Relaxed structures from a DFT study of Pb on Si's site in SiO2 (P3221)

They can include metastable forms, forms that only their symmetry keeps from distorting, and reference structures, such as a clean host or a free molecule. Many lattices were held, and may come from another functional. Learned potentials proposed many of the starting structures, and made any amorphous part.

A supercell with the defect (96 O, 1 Pb and 47 Si atoms, charge +1, net moment 1 μB), relaxed in HSE06:
144
Lattice="-12.2981 4.2602 0 -2.4596 -12.7805 0 7.3788 4.2602 10.8321" pbc="T T T"
Si -13.41 -6.288 0.01
Si -8.509 -6.267 0.005
Si -3.599 -6.24 0.05
Si -10.97 -1.992 0.003
Si -8.571 2.241 0.044
O -11.976 2.698 0.546
O -4.631 -10.274 0.627
O -4.595 -1.775 0.604
O -11.953 -6.125 0.657
O -7.084 -5.998 0.697
O -9.522 -1.798 0.69
O -7.107 2.469 0.668
O -2.181 -5.927 0.753
O -2.166 -11.012 1.132
O -9.507 -6.943 1.081
O -12.012 -2.445 1.147
O -2.115 -2.428 1.128
O -4.624 -6.776 1.167
O -7.032 -2.525 1.186
O -9.58 1.822 1.228
O -4.636 1.786 1.161
Si -11.07 2.111 1.741
Si -3.617 -10.764 1.784
Si -10.939 -6.698 1.767
Si -6.064 -6.516 1.833
Si -1.138 -6.485 1.849
Si -8.493 -2.317 1.817
Si -3.578 -2.229 1.774
Si -6.087 1.996 1.825
O 0.54 -3.532 2.205
O -11.53 -8.042 2.422
O -8.951 -3.74 2.424
O -4.064 -3.626 2.418
O -1.67 0.642 2.444
O -6.598 -7.892 2.472
O -1.649 -7.876 2.468
O -6.585 0.597 2.46
O -3.534 -9.637 2.935
O -10.769 -5.618 2.942
O -3.541 -1.111 2.94
O -5.931 -5.398 2.99
O -8.44 -1.22 3.016
O 1.269 -1.148 3.002
O -6.01 3.116 2.986
O -1.001 -5.43 3.091
Si -9.926 -4.395 3.522
Si -0.26 -4.049 3.49
Si -7.539 -8.513 3.624
Si -2.595 -8.521 3.606
Si -4.971 -4.259 3.591
Si -7.507 -0.037 3.617
Si -2.63 0.047 3.595
Si -10.025 4.215 3.618
O -11.052 -3.298 3.918
O -1.247 -2.966 4.141
O 1.378 1.134 4.246
O -3.582 1.195 4.201
O -8.48 -7.362 4.254
O -3.518 -7.382 4.27
O -5.903 -3.124 4.255
O -8.444 1.093 4.266
O -4.008 -4.861 4.741
O 0.846 -4.339 4.665
O -1.668 -9.152 4.765
O -9.069 -4.855 4.812
O -6.579 -0.652 4.791
O -1.733 -0.524 4.816
O -9.103 3.583 4.778
O -4.147 3.671 4.799
Pb 1.08 -6.183 5.316
Si -8.54 -6.261 5.43
Si -3.554 -6.25 5.412
Si -5.999 -2.012 5.404
Si -1.207 -1.929 5.395
Si -8.555 2.215 5.42
Si 1.288 2.241 5.415
Si -3.632 2.27 5.404
O 0.268 -1.758 6.023
O 2.748 2.478 6.048
O -2.068 -6.06 6.056
O -7.075 -6.021 6.052
O -4.6 -1.727 6.118
O -7.123 2.495 6.097
O -2.179 2.463 6.069
O -9.22 -1.496 6.15
O -4.643 1.753 6.546
O -4.578 -6.689 6.576
O -7.018 -2.595 6.555
O 2.722 -2.576 6.553
O -2.156 -2.492 6.571
O 0.28 1.765 6.583
O -7.084 6.025 6.592
O 0.28 -6.91 6.97
Si -6.052 -6.504 7.203
Si 1.263 -2.297 7.176
Si -6.072 2.023 7.224
Si -1.183 1.958 7.233
Si 3.744 1.982 7.213
Si -3.589 -2.262 7.26
Si -1.261 -6.543 7.378
Si -8.347 -2.295 7.374
O 3.17 -7.86 7.821
O 0.74 -3.717 7.77
O -4.082 4.887 7.845
O -1.871 -7.898 7.94
O -4.112 -3.657 7.867
O -6.564 0.634 7.886
O -1.669 0.562 7.878
O 3.227 0.603 7.86
O -6.017 -5.38 8.36
O -3.525 -1.176 8.446
O 1.377 -1.201 8.359
O -1.165 3.043 8.432
O -5.966 3.142 8.379
O 3.788 3.128 8.352
O -1.215 -5.361 8.468
O 3.972 -5.441 8.508
Si 2.241 -8.509 9.001
Si -5.059 -4.271 9.022
Si -0.168 -4.252 9.006
Si 2.296 -0.043 9.011
Si -5.011 4.275 9.016
Si -7.41 0.036 9.108
Si -2.597 -0.016 9.068
Si -0.27 4.189 9.111
O -5.998 -3.113 9.642
O -1.004 -3.024 9.597
O 1.335 -7.374 9.675
O -3.532 1.139 9.686
O 1.36 1.089 9.671
O -5.935 5.422 9.667
O 3.926 -3.124 9.75
O -1.197 5.308 9.793
O 5.687 3.669 10.109
O -4.137 -4.912 10.177
O 0.781 -4.874 10.15
O -6.456 -0.596 10.229
O 3.24 -0.645 10.172
O 0.749 3.585 10.2
O -4.067 3.65 10.164
O -1.693 -0.611 10.267
Si 1.285 -6.247 10.831
Si 1.318 2.217 10.826
Si 6.25 2.322 10.779
